Relaxed structures from a DFT study of the aqueous equilibrium [MnF(H2O)5]⁺ ⇌ [MnF(OH)(H2O)4] + H⁺

They can include metastable forms and fragments. Learned potentials proposed many of the starting structures.

A dissolved species (1 F, 10 H, 1 Mn and 5 O atoms, charge +1, sextet), relaxed in B3LYP-D4 in a continuum of water:
17
pbc="F F F"
Mn -0.054 0.501 -0.071
F -0.24 2.465 -0.309
O 2.024 0.401 -0.941
O -1.043 0.002 -2.039
O 0.987 0.564 1.933
O 0.081 -1.75 0.062
O -2.018 0.322 1.019
H 2.258 -0.427 -1.39
H 2.254 1.105 -1.569
H -0.59 -0.643 -2.606
H -1.221 0.764 -2.613
H 0.501 0.187 2.684
H 1.869 0.16 1.972
H 0.296 -2.106 0.939
H -0.701 -2.248 -0.228
H -2.302 1.113 1.505
H -2.1 -0.41 1.652

A dissolved species (1 F, 8 H, 1 Mn and 4 O atoms, charge +1, sextet), relaxed in B3LYP-D4 in a continuum of water:
14
pbc="F F F"
Mn 0.447 -0.394 -0.211
F 2.049 -1.399 -0.697
O 0.726 1.375 1.035
O -0.005 -1.546 1.633
O -1.562 -0.953 -0.84
O 0.439 0.921 -1.999
H 1.304 1.231 -2.313
H 0.34 1.379 1.926
H -0.651 -1.174 2.256
H -2.031 -0.385 -1.472
H -0.126 1.711 -1.98
H 0.757 -1.804 2.178
H 0.532 2.248 0.657
H -2.219 -1.209 -0.172

A dissolved species (1 F, 10 H, 1 Mn and 5 O atoms, charge +1, sextet), relaxed in B3LYP-D4 in a continuum of water:
17
pbc="F F F"
Mn 0.089 0.217 0.447
F 0.399 1.104 2.198
O -2.163 0.112 0.572
O -0.242 2.152 -0.661
O 0.174 -1.856 1.326
O 2.288 0.131 -0.062
O -0.083 -0.767 -1.578
H -2.656 0.61 -0.1
H -2.562 -0.773 0.578
H 0.034 2.172 -1.591
H 0.151 2.944 -0.26
H -0.306 -2.553 0.852
H -0.105 -1.937 2.252
H 2.542 0.436 -0.948
H 2.869 0.614 0.548
H 0.53 -1.497 -1.762
H -0.962 -1.108 -1.809

A dissolved species (1 F, 8 H, 1 Mn and 4 O atoms, charge +1, sextet), relaxed in B3LYP-D4 in a continuum of water:
14
pbc="F F F"
Mn -0.043 0.499 -0.385
F -0.158 2.033 -1.589
O 1.095 0.676 1.466
O 1.746 -0.413 -1.332
O -1.81 1.031 0.849
O -1.044 -1.368 -0.9
H 1.879 0.115 1.584
H 0.628 0.665 2.318
H 2.502 0.172 -1.5
H 2.122 -1.209 -0.921
H -2.625 1.247 0.366
H -2.08 0.411 1.545
H -0.513 -2.117 -1.215
H -1.698 -1.742 -0.287

A dissolved species with 12 outer waters (1 F, 34 H, 1 Mn and 17 O atoms, charge +1, sextet), relaxed in B3LYP-D4 in a continuum of water:
53
pbc="F F F"
Mn 0.155 0.78 0.194
F 0.436 1.802 1.98
O -2.051 0.717 0.446
O -0.058 2.729 -0.996
O 0.293 -1.179 1.212
O 2.416 1.019 -0.249
O 0.106 -0.179 -1.834
H -2.455 1.348 -0.195
H -2.427 -0.16 0.193
H 0.538 2.638 -1.769
H 0.259 3.542 -0.521
H -0.155 -1.93 0.744
H -0.028 -1.213 2.153
H 2.483 1.336 -1.174
H 2.753 1.748 0.319
H 0.514 -1.077 -1.905
H -0.789 -0.232 -2.253
O 2.872 -1.69 0.264
H 2.047 -1.662 0.797
H 2.968 -0.745 0.016
O -2.736 2.366 -1.691
H -2.692 1.552 -2.236
H -1.797 2.632 -1.574
O -2.442 -0.215 -2.786
H -2.791 -0.815 -2.081
H -2.667 -0.629 -3.633
O -1.237 1.386 3.928
H -0.914 1.834 4.724
H -0.592 1.624 3.21
O -0.8 -3.207 -0.23
H -0.078 -3.188 -0.897
H -0.779 -4.095 0.199
O 0.954 4.87 0.331
H 1.395 5.492 -0.268
H 1.681 4.394 0.795
O -2.982 -1.667 -0.553
H -3.797 -2.117 -0.285
H -2.246 -2.324 -0.448
O -0.67 -1.267 3.731
H -0.892 -0.318 3.916
H 0 -1.505 4.39
O -0.83 -5.63 1.06
H -0.838 -6.401 0.471
H -0.049 -5.761 1.621
O 2.638 3.083 1.575
H 1.826 2.616 1.913
H 3.227 3.203 2.334
O 1.36 -2.596 -1.814
H 1.83 -2.967 -2.576
H 2.047 -2.356 -1.138
O 1.763 1.723 -2.859
H 2.056 1.753 -3.781
H 1.174 0.937 -2.769

A dissolved species (1 F, 7 H, 1 Mn and 4 O atoms, sextet), relaxed in B3LYP-D4 in a continuum of water:
13
pbc="F F F"
Mn 0.057 -0.618 -0.156
F -0.266 -1.47 -1.916
O -2.207 -0.512 0.228
O 2.273 -0.3 -0.651
O -0.085 1.606 -0.359
O 0.519 -1.356 1.645
H -2.483 -0.02 1.019
H -0.226 -1.677 2.172
H -0.81 2.042 0.117
H 2.463 0.166 -1.481
H 2.795 0.164 0.023
H -2.74 -0.144 -0.495
H 0.711 2.12 -0.147

A dissolved species (1 F, 9 H, 1 Mn and 5 O atoms, sextet), relaxed in B3LYP-D4 in a continuum of water:
16
pbc="F F F"
Mn 0.021 -0.121 0.185
F 1.414 -1.548 0.47
O -1.549 -1.527 1.176
O 0.511 0.693 2.317
O 1.698 1.221 -0.735
O -1.407 1.312 -0.043
O -0.417 -1.069 -1.903
H 1.367 1.943 -1.292
H 0.363 -1.405 -2.374
H -2.46 -1.345 0.894
H 1.44 0.597 2.581
H -1.381 1.794 -0.881
H -0.846 -0.465 -2.53
H 2.345 0.755 -1.289
H 0.317 1.638 2.425
H -1.417 -2.472 0.999

A dissolved species (1 F, 5 H, 1 Mn and 3 O atoms, sextet), relaxed in B3LYP-D4 in a continuum of water:
10
pbc="F F F"
Mn -0.461 0.188 0.743
F -0.266 1.773 1.864
O -0.722 1.033 -1.27
O -1.686 -1.329 0.985
O 1.615 -0.513 0.586
H -0.896 0.408 -1.993
H -0.034 1.632 -1.605
H -1.628 -2.032 0.322
H 1.786 -1.296 0.036
H 2.293 0.135 0.333

A dissolved species (1 F, 7 H, 1 Mn and 4 O atoms, sextet), relaxed in B3LYP-D4 in a continuum of water:
13
pbc="F F F"
Mn -0.074 -0.707 0.021
F -1.049 -1.906 -1.22
O -2.037 -0.257 1.139
O 0.957 -1.203 1.66
O 1.735 -0.696 -1.405
O -0.243 1.429 -0.601
H -1.943 0.287 1.937
H -2.737 0.175 0.622
H 1.425 -0.479 2.1
H 1.565 -0.358 -2.299
H 2.511 -0.203 -1.094
H -0.684 2.038 0.013
H 0.574 1.878 -0.873

A dissolved species (1 F, 5 H, 1 Mn and 3 O atoms, sextet), relaxed in B3LYP-D4 in a continuum of water:
10
pbc="F F F"
Mn -0.471 0.166 0.729
F -0.294 1.756 1.848
O -0.721 1.039 -1.272
O -1.688 -1.356 0.98
O 1.609 -0.525 0.586
H -0.748 0.433 -2.031
H -0.117 1.754 -1.532
H -1.631 -2.061 0.32
H 1.783 -1.326 0.066
H 2.28 0.119 0.305

A dissolved species (1 F, 5 H, 1 Mn and 3 O atoms, sextet), relaxed in B3LYP-D4 in a continuum of water:
10
pbc="F F F"
Mn -0.455 0.187 0.737
F -0.226 1.787 1.832
O -0.727 1.013 -1.281
O -1.708 -1.3 1.022
O 1.618 -0.518 0.57
H -0.9 0.386 -2.003
H -0.048 1.619 -1.62
H -1.644 -2.037 0.399
H 1.796 -1.279 -0.005
H 2.296 0.142 0.347

A dissolved species with 12 outer waters (1 F, 33 H, 1 Mn and 17 O atoms, sextet), relaxed in B3LYP-D4 in a continuum of water:
52
pbc="F F F"
Mn 0.076 -0.593 0.148
F 1.621 -2.011 0.548
O -1.241 -1.998 1.365
O 0.701 0.609 1.936
O 1.562 0.668 -0.995
O -1.511 0.702 -0.274
O -0.275 -1.821 -1.783
H 1.182 1.181 -1.742
H 0.586 -2.205 -2.056
H -2.112 -1.669 1.696
H 1.53 0.25 2.316
H -2.077 0.395 -0.995
H -0.587 -1.239 -2.526
H 2.4 0.264 -1.336
H 0.057 0.733 2.678
H -1.462 -2.761 0.783
O 2.336 -2.817 -1.788
H 2.134 -2.632 -0.828
H 2.572 -3.755 -1.842
O -1.637 -3.897 -0.617
H -1.237 -3.199 -1.188
H -2.556 -3.974 -0.914
O 3.123 -0.792 2.243
H 2.59 -1.366 1.622
H 3.314 -1.343 3.016
O 0.211 2.151 -2.937
H 0.618 2.78 -3.551
H -0.272 2.69 -2.26
O -3.708 -1.138 2.275
H -3.785 -1.27 3.232
H -3.621 -0.162 2.157
O -1.251 1.044 3.774
H -1.104 1.863 4.27
H -1.931 1.272 3.085
O 5.247 -0.322 0.557
H 4.529 -0.453 1.226
H 5.555 0.586 0.695
O 3.875 -0.497 -1.858
H 3.503 -1.405 -1.905
H 4.402 -0.471 -1.024
O -3.38 3.985 0.606
H -2.558 3.811 0.086
H -3.166 4.747 1.165
O -2.988 1.425 1.741
H -3.272 2.333 1.505
H -2.423 1.128 0.949
O -1.185 -0.105 -3.658
H -1.01 -0.328 -4.584
H -0.697 0.737 -3.494
O -1.087 3.191 -0.772
H -0.359 3.48 -0.202
H -1.229 2.199 -0.547

A dissolved species with 12 outer waters (1 F, 31 H, 1 Mn and 16 O atoms, sextet), relaxed in B3LYP-D4 in a continuum of water:
49
pbc="F F F"
Mn -0.345 -0.801 0.389
F -1.091 -1.624 -1.341
O -2.555 -0.621 1.043
O 1.638 -0.777 -0.527
O -0.332 1.363 0.709
O 0.172 -1.819 2.091
H -2.912 -1.517 1.288
H -0.341 -1.512 2.853
H -0.903 1.592 1.483
H 1.737 -0.433 -1.449
H 2.381 -0.403 0.004
H -3.024 -0.358 0.217
H 0.563 1.799 0.856
O -3.222 -0.012 -1.593
H -2.485 -0.663 -1.663
H -2.763 0.855 -1.636
O 1.735 0.082 -3.121
H 2.555 -0.073 -3.613
H 1.068 -0.562 -3.485
O -0.179 -1.685 -3.776
H -0.876 -1.332 -4.349
H -0.569 -1.692 -2.86
O 2.534 3.732 -1.319
H 2.39 4.689 -1.282
H 1.851 3.389 -1.955
O 3.539 0.161 1.201
H 3.31 -0.521 1.893
H 4.483 0.055 1.01
O -3.38 -3.12 1.645
H -3.777 -3.202 2.525
H -2.508 -3.594 1.704
O 2.029 2.482 1.072
H 2.649 1.72 1.132
H 2.247 2.939 0.222
O 2.673 -1.735 2.87
H 2.663 -1.509 3.812
H 1.698 -1.777 2.594
O -1.611 2.302 -1.515
H -2.053 3.141 -1.312
H -1.158 2.033 -0.676
O -2.162 1.489 2.732
H -2.856 2.16 2.65
H -2.495 0.707 2.23
O -0.883 -4.193 1.663
H -0.664 -4.779 2.402
H -0.418 -3.319 1.86
O 0.716 2.654 -3.027
H -0.133 2.553 -2.539
H 1.068 1.738 -3.113
